Relaxed structures: Rb3RhClF5

In Rb3RhClF5, every Rb atom was replaced by K or Cs. Each began in the structure of Rb3RhClF5, and the atoms and the lattice relaxed within its symmetry.

Rb3RhClF5 (Cm), relaxed in r2SCAN+SOC (our DFT code):
{"group": "Cm", "cell": {"a": 10.831, "b": 6.338, "c": 7.007, "beta": 100.56}, "sites": [["Cl", "2a", 0.3139, 0.5, 0.2592], ["F", "2a", 0.1587, 0, 0.6893], ["F", "4b", 0.0696, 0.2205, 0.3482], ["F", "4b", 0.4341, 0.2815, 0.6602], ["Rb", "2a", 0.032, 0, 0.998], ["Rb", "2a", 0.1734, 0.5, 0.6402], ["Rb", "2a", 0.3164, 0, 0.3997], ["Rh", "2a", 0.4981, 0.5, 0.4968]]}

Rb3RhClF5 (Cm), relaxed in vdW-DF-cx (SIESTA):
{"group": "Cm", "cell": {"a": 10.593, "b": 6.251, "c": 6.918, "beta": 100.88}, "sites": [["Cl", "2a", 0.1922, 0, 0.7482], ["F", "2a", 0.3365, 0.5, 0.3088], ["F", "4b", 0.0674, 0.2236, 0.3354], ["F", "4b", 0.4332, 0.2719, 0.6545], ["Rb", "2a", 0.1784, 0.5, 0.6148], ["Rb", "2a", 0.3233, 0, 0.3447], ["Rb", "2a", 0.4649, 0.5, 0.0002], ["Rh", "2a", 0.0036, 0, 0.5035]]}

K3RhClF5 (Cm), unstable to distortion according to a learned potential, relaxed in PBEsol (our DFT code):
{"group": "Cm", "cell": {"a": 10.821, "b": 6.079, "c": 6.631, "beta": 100.14}, "sites": [["Cl", "2a", 0.3189, 0.5, 0.2577], ["F", "2a", 0.1607, 0, 0.7016], ["F", "4b", 0.0763, 0.2244, 0.3379], ["F", "4b", 0.4369, 0.2716, 0.6653], ["K", "2a", 0.024, 0, 0.9939], ["K", "2a", 0.1611, 0.5, 0.6272], ["K", "2a", 0.3072, 0, 0.4172], ["Rh", "2a", 0.0017, 0, 0.4959]]}

K3RhClF5 (Cm), unstable to distortion according to a learned potential, relaxed in r2SCAN (our DFT code):
{"group": "Cm", "cell": {"a": 10.633, "b": 6.093, "c": 6.655, "beta": 101.78}, "sites": [["Cl", "2a", 0.3113, 0.5, 0.2397], ["F", "2a", 0.162, 0, 0.7059], ["F", "4b", 0.0751, 0.2256, 0.3437], ["F", "4b", 0.4307, 0.2752, 0.6644], ["K", "2a", 0.0296, 0, 0.9972], ["K", "2a", 0.1777, 0.5, 0.6369], ["K", "2a", 0.3091, 0, 0.4081], ["Rh", "2a", 0.4986, 0.5, 0.4961]]}

K3RhClF5 (Cm), unstable to distortion according to a learned potential, relaxed in r2SCAN+SOC (our DFT code):
{"group": "Cm", "cell": {"a": 10.635, "b": 6.093, "c": 6.655, "beta": 101.8}, "sites": [["Cl", "2a", 0.3112, 0.5, 0.2394], ["F", "2a", 0.1621, 0, 0.706], ["F", "4b", 0.0751, 0.2256, 0.3438], ["F", "4b", 0.4306, 0.2752, 0.6644], ["K", "2a", 0.0297, 0, 0.9972], ["K", "2a", 0.1778, 0.5, 0.6369], ["K", "2a", 0.3091, 0, 0.4081], ["Rh", "2a", 0.4986, 0.5, 0.4961]]}

K3RhClF5 (Cm), unstable to distortion according to a learned potential, relaxed in vdW-DF-cx (SIESTA):
{"group": "Cm", "cell": {"a": 10.437, "b": 6.035, "c": 6.612, "beta": 102.64}, "sites": [["Cl", "2a", 0.1948, 0, 0.7687], ["F", "2a", 0.3331, 0.5, 0.2903], ["F", "4b", 0.0694, 0.2295, 0.3319], ["F", "4b", 0.4287, 0.2675, 0.6584], ["K", "2a", 0.1851, 0.5, 0.6083], ["K", "2a", 0.3195, 0, 0.3475], ["K", "2a", 0.4682, 0.5, 0.0008], ["Rh", "2a", 0.003, 0, 0.5039]]}

Cs3RhClF5 (Cm), relaxed in PBEsol (our DFT code):
{"group": "Cm", "cell": {"a": 11.266, "b": 6.601, "c": 7.332, "beta": 99.15}, "sites": [["Cl", "2a", 0.1757, 0, 0.7184], ["Cs", "2a", 0.1818, 0.5, 0.6019], ["Cs", "2a", 0.3312, 0, 0.3632], ["Cs", "2a", 0.4701, 0.5, 0.0034], ["F", "2a", 0.3478, 0.5, 0.3235], ["F", "4b", 0.0631, 0.2107, 0.3465], ["F", "4b", 0.4331, 0.2874, 0.647], ["Rh", "2a", 0.0012, 0, 0.5027]]}

Cs3RhClF5 (Cm), relaxed in r2SCAN (our DFT code):
{"group": "Cm", "cell": {"a": 11.243, "b": 6.671, "c": 7.417, "beta": 99.8}, "sites": [["Cl", "2a", 0.32, 0.5, 0.2766], ["Cs", "2a", 0.0331, 0, 0.9977], ["Cs", "2a", 0.1716, 0.5, 0.6427], ["Cs", "2a", 0.3202, 0, 0.3953], ["F", "2a", 0.1525, 0, 0.6754], ["F", "4b", 0.0659, 0.2116, 0.3552], ["F", "4b", 0.4365, 0.2914, 0.6524], ["Rh", "2a", 0.498, 0.5, 0.4971]]}

Cs3RhClF5 (Cm), relaxed in r2SCAN+SOC (our DFT code):
{"group": "Cm", "cell": {"a": 11.246, "b": 6.671, "c": 7.417, "beta": 99.81}, "sites": [["Cl", "2a", 0.1801, 0, 0.7236], ["Cs", "2a", 0.1798, 0.5, 0.6047], ["Cs", "2a", 0.3284, 0, 0.3573], ["Cs", "2a", 0.4669, 0.5, 0.0023], ["F", "2a", 0.3474, 0.5, 0.3246], ["F", "4b", 0.0635, 0.2086, 0.3476], ["F", "4b", 0.4341, 0.2884, 0.6448], ["Rh", "2a", 0.002, 0, 0.5029]]}

Cs3RhClF5 (Cm), relaxed in vdW-DF-cx (SIESTA):
{"group": "Cm", "cell": {"a": 10.853, "b": 6.531, "c": 7.258, "beta": 99.29}, "sites": [["Cl", "2a", 0.1875, 0, 0.7287], ["Cs", "2a", 0.1732, 0.5, 0.6209], ["Cs", "2a", 0.3262, 0, 0.3403], ["Cs", "2a", 0.4642, 0.5, 0.0012], ["F", "2a", 0.3415, 0.5, 0.324], ["F", "4b", 0.0673, 0.215, 0.3423], ["F", "4b", 0.4345, 0.28, 0.6485], ["Rh", "2a", 0.0038, 0, 0.5033]]}

Cs3RhClF5 (Cm), held on the lattice of Rb3RhClF5, relaxed in HSE06 (our DFT code):
{"group": "Cm", "cell": {"a": 11.316, "b": 6.43, "c": 7.046, "beta": 100.01}, "sites": [["Cl", "2a", 0.3183, 0.5, 0.2671], ["Cs", "2a", 0.0366, 0, 0.001], ["Cs", "2a", 0.1766, 0.5, 0.665], ["Cs", "2a", 0.3223, 0, 0.3779], ["F", "2a", 0.1524, 0, 0.6757], ["F", "4b", 0.0623, 0.2227, 0.3525], ["F", "4b", 0.4362, 0.2837, 0.6561], ["Rh", "2a", 0.4967, 0.5, 0.496]]}

Cs3RhClF5 (Cm), held on the lattice of Rb3RhClF5, relaxed in PBEsol (our DFT code):
{"group": "Cm", "cell": {"a": 10.952, "b": 6.309, "c": 6.962, "beta": 99.45}, "sites": [["Cl", "2a", 0.3145, 0.5, 0.2673], ["Cs", "2a", 0.0377, 0, 0.0009], ["Cs", "2a", 0.1768, 0.5, 0.6685], ["Cs", "2a", 0.3237, 0, 0.3728], ["F", "2a", 0.157, 0, 0.6753], ["F", "4b", 0.0633, 0.2289, 0.3499], ["F", "4b", 0.4341, 0.2788, 0.66], ["Rh", "2a", 0.4956, 0.5, 0.4954]]}

Cs3RhClF5 (Cm), held on the lattice of Rb3RhClF5, relaxed in r2SCAN (our DFT code):
{"group": "Cm", "cell": {"a": 10.828, "b": 6.338, "c": 7.007, "beta": 100.55}, "sites": [["Cl", "2a", 0.1922, 0, 0.7413], ["Cs", "2a", 0.1742, 0.5, 0.6319], ["Cs", "2a", 0.3212, 0, 0.3212], ["Cs", "2a", 0.4603, 0.5, 0.9985], ["F", "2a", 0.3406, 0.5, 0.3237], ["F", "4b", 0.0663, 0.2202, 0.341], ["F", "4b", 0.4369, 0.2715, 0.6482], ["Rh", "2a", 0.0051, 0, 0.5051]]}

Cs3RhClF5 (Cm), held on the lattice of Rb3RhClF5, relaxed in r2SCAN+SOC (our DFT code):
{"group": "Cm", "cell": {"a": 10.831, "b": 6.339, "c": 7.007, "beta": 100.56}, "sites": [["Cl", "2a", 0.1922, 0, 0.7415], ["Cs", "2a", 0.1742, 0.5, 0.6318], ["Cs", "2a", 0.3212, 0, 0.3212], ["Cs", "2a", 0.4603, 0.5, 0.9984], ["F", "2a", 0.3406, 0.5, 0.3236], ["F", "4b", 0.0663, 0.2203, 0.3409], ["F", "4b", 0.4369, 0.2715, 0.6483], ["Rh", "2a", 0.005, 0, 0.5051]]}

Cs3RhClF5 (Cm), held on the lattice of Rb3RhClF5, relaxed in vdW-DF-cx (SIESTA):
{"group": "Cm", "cell": {"a": 10.592, "b": 6.251, "c": 6.918, "beta": 100.93}, "sites": [["Cl", "2a", 0.1972, 0, 0.7448], ["Cs", "2a", 0.172, 0.5, 0.6437], ["Cs", "2a", 0.3203, 0, 0.3133], ["Cs", "2a", 0.4629, 0.5, 0.9987], ["F", "2a", 0.3347, 0.5, 0.3183], ["F", "4b", 0.0686, 0.2264, 0.3392], ["F", "4b", 0.4353, 0.2664, 0.6491], ["Rh", "2a", 0.0051, 0, 0.5044]]}
